Relaxed surfaces of InNFH (P21)

Miller indices refer to the conventional cell with roughly a = 4.9 Å, b = 5.5 Å, c = 3.6 Å, beta = 99.4°. A slab's termination, or an adsorbate's site, needn't be the most stable one. Unless it was free, the lattice is the bulk crystal's, which may come from another functional.

A (100) slab (6 F, 6 H, 6 In and 6 N atoms), relaxed in r2SCAN+rVV10:
24
Lattice="3.5889 0 0 0 5.4557 0 0 0 28.5896" pbc="T T F"
F 1.499 1.264 7.415
H 1.495 2.917 8.524
In 1.496 0.094 9.009
N 1.494 3.462 9.4
N 3.291 0.727 9.947
In 3.289 2.783 10.4
H 3.291 0.247 10.846
F 1.499 1.608 11.981
F 3.289 4.198 11.994
H 1.497 3.014 13.319
In 1.502 0.109 13.507
N 1.498 3.551 14.192
N 3.296 0.823 14.397
In 3.292 2.837 15.083
H 3.296 0.287 15.27
F 1.505 1.47 16.596
F 3.295 4.336 16.609
H 1.503 2.975 17.743
In 1.505 0.056 18.19
N 1.503 3.455 18.642
N 3.299 0.734 19.189
In 3.298 2.822 19.581
H 3.299 0.19 20.066
F 3.295 3.992 21.175

A (210) slab (12 F, 12 H, 12 In and 12 N atoms), relaxed in r2SCAN+rVV10 with the first 19 atoms held:
48
Lattice="3.5889 0 0 -0.7947 11.9212 0 0 0 28.9323" pbc="T T F"
N 0.797 7.984 12.136
H 2.398 10.356 12.105
In 0.61 4.502 12.801
F 0.72 0.393 12.973
In 2.594 7.664 13.213
N 2.408 5.513 13.292
H 0.806 2.144 13.762
F 2.485 9.755 13.929
N 0.797 2.991 14.334
H 2.398 5.362 14.303
In -0.185 11.43 14.998
F -0.075 7.321 15.17
In 2.594 2.67 15.411
N 2.408 0.519 15.49
H 0.011 9.071 15.96
F 2.485 4.762 16.127
H 2.398 0.368 16.5
N 0.002 9.918 16.531
In -0.185 6.436 17.196
F 0.294 1.59 7.147
H 1.613 7.405 7.665
N 1.625 6.415 7.893
In 1.489 2.652 8.364
In -0.168 5.868 8.637
N 3.242 3.721 8.852
H 1.56 0.261 9.248
F -0.219 8.426 9.189
N 1.564 1.068 9.881
H 3.201 3.669 9.873
In 0.663 9.501 10.638
F 0.617 5.394 10.86
In 3.363 0.789 10.985
N 2.43 10.544 11.095
H 0.804 7.122 11.57
F 3.178 2.793 11.804
F -0.069 2.239 17.409
In 1.781 9.712 17.648
N 1.642 7.52 17.84
H 0.124 4.04 17.933
F 1.743 0.075 18.084
N 0.099 4.792 18.63
H 1.613 7.28 18.836
In -0.055 0.975 19.171
F 2.629 10.688 19.371
In 1.842 4.129 19.743
N 1.732 1.931 19.982
H 1.738 1.884 21.004
F 3.235 4.27 21.256

A (001) slab (8 F, 8 H, 8 In and 8 N atoms), relaxed in r2SCAN+rVV10:
32
Lattice="4.8668 0 0 0 5.4557 0 0 0 26.9031" pbc="T T F"
H 2.228 5.021 6.325
N 1.791 4.399 7.004
F 4.366 1.366 7.546
In 3.062 2.953 7.719
In 1.142 0.026 8.695
H 0.948 2.565 9.028
F 4.32 4.068 9.029
N 1.803 2.015 9.143
N 1.716 4.769 10.651
H 2.576 5.312 10.777
F 3.959 1.211 11.128
In 2.437 2.779 11.071
In 0.566 0.038 12.297
F 3.904 3.919 12.281
H 0.453 2.585 12.603
N 1.31 2.03 12.698
N 1.212 4.758 14.205
H 2.069 5.313 14.3
F 3.486 1.192 14.622
In 1.957 2.766 14.606
In 0.086 0.051 15.832
F 3.43 3.939 15.775
H 4.814 2.585 16.126
N 0.807 2.042 16.252
N 0.72 4.743 17.761
F 3.07 1.34 17.874
H 1.575 5.293 17.875
In 1.381 2.754 18.208
In 4.328 0.225 19.184
F 3.024 4.094 19.357
N 0.732 1.671 19.9
H 0.295 2.293 20.578

A (001) slab (12 F, 12 H, 12 In and 12 N atoms), relaxed in r2SCAN+rVV10 with the first 16 atoms held:
48
Lattice="4.8668 0 0 0 5.4557 0 0 0 33.9845" pbc="T T F"
N 1.161 4.729 14.251
H 2.015 5.274 14.383
In 1.914 2.728 14.565
F 3.409 1.102 14.702
F 3.394 3.83 15.742
In 0.023 0 15.879
H 4.789 2.546 16.061
N 0.776 2.001 16.192
N 0.575 4.729 17.792
H 1.429 5.274 17.924
In 1.328 2.728 18.106
F 2.823 1.102 18.242
F 2.808 3.83 19.283
In 4.304 0 19.419
H 4.203 2.546 19.601
N 0.19 2.001 19.733
H 2.236 4.978 6.326
N 1.798 4.35 6.999
F 4.381 1.321 7.532
In 3.068 2.897 7.701
In 1.148 5.421 8.701
H 0.956 2.504 9.011
F 4.322 4.008 9.024
N 1.813 1.957 9.126
N 1.718 4.715 10.659
H 2.578 5.258 10.785
In 2.453 2.723 11.048
F 3.962 1.144 11.132
F 3.906 3.855 12.276
In 0.576 5.433 12.316
H 0.449 2.53 12.547
N 1.309 1.984 12.663
N 0.042 4.711 21.322
H 0.902 5.258 21.438
F 2.311 1.127 21.708
In 0.775 2.705 21.668
F 2.256 3.872 22.852
In 3.764 5.451 22.937
H 3.64 2.53 23.2
N 4.5 1.987 23.326
N 4.405 4.685 24.858
F 1.895 1.28 24.961
H 0.395 5.232 24.973
In 0.202 2.693 25.284
In 3.15 0.169 26.283
F 1.837 4.049 26.453
N 4.42 1.622 26.985
H 3.982 2.25 27.658

A (10-1) slab (12 F, 12 H, 12 In and 12 N atoms), relaxed in r2SCAN+rVV10 with the first 16 atoms held:
48
Lattice="5.5554 0 0 0 5.4557 0 0 0 31.2105" pbc="T T F"
N 1.303 2.001 13.374
In 0.523 0 13.612
F 4.187 1.102 13.649
H 0.561 2.546 13.817
H 2.909 5.274 14.292
In 2.947 2.728 14.497
F 4.838 3.83 14.46
N 2.167 4.729 14.735
N 3.108 2.001 16.476
In 2.328 0 16.714
F 0.437 1.102 16.751
H 2.366 2.546 16.919
H 4.714 5.274 17.394
In 4.753 2.728 17.599
F 1.088 3.83 17.562
N 3.972 4.729 17.837
H 2.389 2.569 6.847
N 3.112 1.874 7.031
F 0.284 1.155 7.696
In 2.16 0.285 7.923
H 4.589 5.261 8.129
F 0.967 3.986 8.205
In 4.506 2.732 8.312
N 3.875 4.738 8.647
F 2.177 1.122 10.33
N 4.862 2.044 10.347
In 4.204 0.017 10.589
H 4.16 2.594 10.85
H 1.065 5.276 11.176
In 1.043 2.725 11.377
F 2.955 3.903 11.507
N 0.328 4.736 11.638
N 4.947 2.008 19.573
F 2.32 1.175 19.704
In 4.232 5.453 19.834
H 4.211 2.548 20.034
H 1.116 5.322 20.361
In 1.071 2.744 20.622
F 3.098 3.85 20.88
N 0.413 4.772 20.863
N 1.4 2.01 22.564
In 0.77 0.004 22.899
F 4.308 1.258 23.005
H 0.686 2.533 23.082
In 3.115 3.012 23.288
F 4.992 3.883 23.514
N 2.163 4.602 24.18
H 2.886 5.297 24.364
